Relaxed structures from a DFT study of amorphous W39Si23N38

They can include metastable forms and reference structures, such as a clean host or a free molecule. Learned potentials proposed many of the starting structures, and made any amorphous part.

A host's cell (N43Si26W43), relaxed in r2SCAN with forces of up to 0.29 eV/Å left:
112
Lattice="11.3991 0.0423 -0.0465 0.0418 11.1992 0.0056 -0.0466 0.0056 10.9715" pbc="T T T"
Si 5.366 6.223 0.118
Si 1.697 9.851 0.077
N 6.67 5.172 0.332
W 0.174 5.795 0.549
W 4.25 8.767 0.493
N 2.199 5.021 0.701
N 5.327 0.687 0.8
Si 5.774 2.349 0.828
W 3.301 0.662 1.112
N 1.649 2.067 1.196
N 9.355 5.496 1.187
Si 8.05 8.848 1.177
N 7.212 10.301 1.172
N 4.167 2.865 1.267
W 2.436 7.141 1.283
Si 2.589 3.513 1.477
Si 7.712 5.83 1.5
N 10.802 0.529 1.584
N 4.592 6.743 1.572
N 7.283 7.465 1.824
N 9.692 9.18 1.818
Si 0.748 1.183 2.439
N 6.457 2.349 2.413
W 11.164 7.732 2.371
N 5.151 9.326 2.379
Si 9.806 10.785 2.535
N 2.098 0.11 2.721
W 6.117 0.068 2.718
N 9.576 3.179 2.748
Si 9.977 4.825 2.681
N 0.178 5.354 2.686
N 1.57 8.319 2.663
Si 5.86 6.888 2.813
W 3.18 9.531 2.945
Si 8.056 2.39 3.007
N 6.791 5.365 2.953
N 8.368 0.631 3.061
N 2.601 3.793 3.186
W 4.46 2.727 3.469
Si 1.673 5.222 3.692
N 0.266 1.819 4.003
W 3.565 0.627 4.188
N 9.243 5.713 4.171
Si 9.335 7.509 4.156
N 10.192 10.447 4.198
Si 7.696 4.923 4.3
W 6.09 9.308 4.279
N 7.803 8.283 4.445
N 5.242 7.122 4.496
N 8.022 3.209 4.578
W 1.699 7.552 4.6
Si 8.664 11.228 4.769
W 9.992 2.678 4.869
Si 3.923 8.261 5.021
N 5.618 2.723 5.063
W 1.771 2.873 5.104
Si 1.916 10.029 5.23
W 11.018 8.851 5.434
W 11.324 0.425 5.577
W 6.066 0.701 5.714
N 6.925 5.251 5.733
N 10.58 4.053 5.894
Si 5.469 6.102 5.918
N 4.169 0.618 6.097
N 6.237 9.848 6.119
N 4.222 4.934 6.187
W 2.275 5.14 6.276
W 8.064 9.006 6.332
W 4.148 2.773 6.416
W 10.029 5.931 6.422
W 6.99 3.171 6.477
N 0.876 1.897 6.707
W 8.61 1.108 6.936
W 2.414 0.566 7.027
Si 0.951 7.189 7.024
N 8.47 7.267 7.095
Si 10.046 10.269 7.138
W 2.819 8.804 7.203
N 5.734 6.526 7.62
W 7.641 5.483 7.741
W 9.878 3.575 7.815
N 4.602 9.247 8.018
W 6.283 10.22 8.045
W 1.665 3.208 8.077
W 11.102 1.172 8.222
W 4.929 4.545 8.158
W 10.157 7.866 8.212
W 6.085 1.751 8.516
W 0.43 5.417 8.638
W 0.743 9.948 8.601
W 4.254 7.428 8.938
Si 3.674 1.931 8.953
W 7.476 7.923 8.985
W 9.024 10.338 9.295
W 3.635 10.378 9.441
N 7.092 0.124 9.624
W 8.548 1.66 9.572
W 1.665 7.634 9.629
W 9.334 5.341 9.703
Si 6.901 4.29 9.841
N 10.728 6.916 9.908
N 9.577 3.334 9.97
Si 2.579 5.288 9.952
N 4.313 5.414 9.961
W 1.581 1.145 10.137
Si -0.017 3.35 10.179
N 5.858 7.701 10.271
N 6.772 2.645 10.437
N 8.561 8.595 10.541
Si 10.792 0.156 10.785
Si 6.053 10.662 10.839
W 10.698 8.739 10.883

A host's cell (N43Si26W43), relaxed in r2SCAN with forces of up to 0.20 eV/Å left:
112
Lattice="10.983 -0.0998 -0.0134 -0.0994 11.2398 -0.0013 -0.0116 -0.0006 11.3165" pbc="T T T"
Si 6.783 0.074 0.129
W 6.956 7.39 0.206
N 10.747 6.396 0.305
Si 3.776 7.313 0.34
Si 9.714 7.788 0.475
N 8.618 11.113 0.631
N 2.169 7.956 0.724
N 3.374 10.355 0.75
Si 7.538 4.198 0.877
N 5.06 8.405 0.907
W 8.692 2.002 1.047
W 5.203 5.294 1.023
N 10.093 3.6 1.052
Si 2.788 4.667 1.061
N 2.261 2.982 1.218
W 5.354 2.209 1.271
W 2.964 0.975 1.374
Si 10.272 10.965 1.431
Si 0.924 7.02 1.528
N 7.233 8.7 1.692
W 0.479 2.165 1.843
W 5.053 10.671 1.93
N 1.698 5.58 2.114
W 2.516 9.421 2.27
W 7.772 10.441 2.528
W 8.441 7.455 2.584
N 5.272 6.201 2.836
W 10.734 8.85 2.802
N 8.524 1.288 3.039
W 9.434 3.385 3.068
W 7.092 5.228 3.084
W 5.741 8.404 3.125
Si 1.512 0.12 3.204
N 9.19 5.503 3.257
W 6.587 1.738 3.438
N 0.479 3.509 3.521
N 3.536 8.201 3.583
Si 1.458 4.928 3.684
W 3.925 1.011 3.832
W 10.129 0.303 3.973
N 7.694 3.55 4.158
Si 10.095 6.605 4.298
N 3.027 4.65 4.371
Si 6.089 10.661 4.429
W 4.091 6.287 4.451
N 0.638 6.039 4.692
W 1.78 7.717 4.734
N 10.383 9.617 4.676
W 0.997 2.015 4.798
N 5.187 2.247 4.815
W 8.387 9.375 4.794
W 3.717 9.868 4.839
Si 7.119 7.078 4.936
N 8.902 7.211 5.521
N 8.868 -0.026 5.597
W 4.219 3.678 5.644
W 1.038 10.1 5.705
Si 7.838 3.808 5.83
Si 2.713 0.662 6.272
N 6.215 4.161 6.325
W 6.018 8.884 6.285
N 0.923 8.148 6.383
W 5.466 6.067 6.516
Si 7.744 0.818 6.604
W 5.271 0.892 6.583
Si 3.709 7.863 6.615
N 8.418 2.403 6.68
N 8.969 4.806 6.766
Si 0.532 3.015 6.938
W 10.355 0.624 7.079
Si 8.809 6.488 7.148
N -0.021 10.207 7.505
W 3.951 10.128 7.666
W 2.852 2.701 7.776
Si 3.541 5.102 7.851
Si 0.13 8.497 7.855
N 7.142 8.946 7.915
W 5.638 3.233 7.966
Si 9.041 3.466 7.956
N 8.607 0.144 8.105
N 9.781 7.443 8.179
N 7.453 6.526 8.309
N 2.118 6.094 8.399
N 6.165 1.365 8.546
Si 2.616 7.717 8.772
W 5.645 7.747 8.837
W 1.413 11.006 8.806
N 7.536 3.795 8.889
W 6.586 10.611 8.861
W 10.801 2.212 9.205
N 1.263 8.752 9.172
Si 1.404 4.747 9.283
W 8.283 8.287 9.417
W 4.351 1.098 9.522
N 3.255 10.559 9.487
Si 7.309 5.361 9.586
N 10.72 4.411 9.663
W 9.397 -0.071 9.863
N 3.86 7.854 9.969
W 4.384 3.974 10.072
N 9.005 1.874 10.247
W 6.916 2.253 10.248
N 5.811 6.023 10.252
W 2.307 2.51 10.52
N 9.803 9.034 10.45
W 4.688 9.739 10.594
N 2.387 4.696 10.679
N 8.309 5.312 11.033
Si 0.817 0.609 11.051
W 0.705 9.421 11.133
Si 10.053 4.898 11.153
N 6.004 3.706 11.288

A host's cell (N43Si26W43), relaxed in r2SCAN with forces of up to 0.23 eV/Å left:
112
Lattice="11.2176 0.1084 -0.0873 0.1118 11.3809 -0.0237 -0.09 -0.0275 10.9659" pbc="T T T"
N 0.869 10.374 -0.005
W 7.248 7.877 0.098
W 8.941 10.526 0.45
N 5.776 0.526 0.632
N 1.666 3.007 0.576
W 4.21 7.076 0.635
Si 5.806 5.062 0.669
W 11.125 8.89 0.813
N 3.964 4.853 0.962
Si 8.962 5.19 1.062
N 7.369 9.58 1.27
W 3.99 0.18 1.433
W 10.92 3.246 1.375
Si 0.088 5.758 1.432
W 7.552 3.298 1.582
N 3.334 8.704 1.556
Si 9.15 1.405 1.81
W 0.139 0.011 1.865
N 4.028 2.092 2.096
W 1.751 7.492 2.178
W 2.052 1.982 2.406
N 9.766 9.153 2.443
N 2.242 11.323 2.426
W 6.832 11.433 2.357
W 7.111 6.402 2.455
Si 3.607 5.422 2.596
Si 7.893 8.704 2.683
Si 5.417 2.976 2.757
N 5.05 10.55 2.872
W 9.998 7.127 3.058
N 2.05 5.626 3.288
Si 5.332 7.702 3.318
W 3.496 9.376 3.424
Si 1.105 4.12 3.556
N 4.521 4.288 3.596
W 9.815 4.469 3.567
W 9.308 11.127 3.666
Si 8.256 2.304 3.843
W 0.238 9.308 3.815
N 7.485 10.031 3.793
W 4.646 0.938 3.929
W 10.973 1.871 4.023
N 8.513 6.061 4.045
N 2.014 8.147 4.224
W 1.87 0.074 4.502
Si 5.535 5.415 4.459
W 0.797 6.7 4.757
N 5.067 8.694 4.89
W 2.624 2.698 4.967
N 9.793 9.682 4.999
Si 6.503 9.739 5.215
N 4.24 6.174 5.396
N 6.658 4.682 5.533
W 6.628 1.828 5.615
N 9.521 4.353 5.636
Si 8.22 5.473 5.649
N 5.85 11.269 5.634
N 0.839 10.202 5.693
N 4.454 1.993 5.755
W 0.314 3.689 6.012
N 10.624 1.933 6.092
W 10.379 11.336 6.143
Si 3.253 4.966 6.178
Si 4.351 7.706 6.173
N 3.046 11.053 6.236
N 7.412 8.862 6.307
N 1.631 5.509 6.457
N 11.183 7.511 6.482
W 9.423 8.435 6.492
Si 4.382 0.426 6.565
N 2.918 8.341 6.83
N 8.091 1.083 6.927
Si 2.077 9.823 6.861
N 1.849 2.573 6.98
N 8.443 6.617 6.961
W 8.965 2.889 7.097
W 6.32 4.013 7.421
N 9.885 10.003 7.597
W 3.632 2.878 7.742
N 4.3 4.722 7.674
Si 1.019 6.606 7.667
N 5.155 7.527 7.704
W 7.113 7.876 8.069
N 4.573 1.047 8.17
W 0.197 1.75 8.22
W 6.611 1.541 8.324
Si 10.866 4.158 8.581
W 8.1 5.356 8.553
N 1.762 9.776 8.556
W 9.095 0.352 8.68
N 0.372 5.583 8.936
W 3.289 8.213 8.861
W 5.409 5.889 9.074
Si 7.164 10.268 9.214
W 9.467 8.976 9.269
Si 0.664 10.893 9.252
N 3.069 3.177 9.571
N 8.381 7.252 9.586
N 3.508 6.387 9.763
W 9.047 3.214 9.858
N 11.078 8.042 9.866
W 4.925 11.363 9.919
Si 6.562 3.623 9.977
Si 1.916 1.899 10.108
W 10.044 6.195 10.174
Si 5.262 9.01 10.167
W 1.561 6.722 10.299
N 2.859 0.423 10.551
Si 10.298 1.27 10.669
W 7.334 1.197 10.805
Si 2.534 4.341 10.832
W 2.663 9.686 10.886
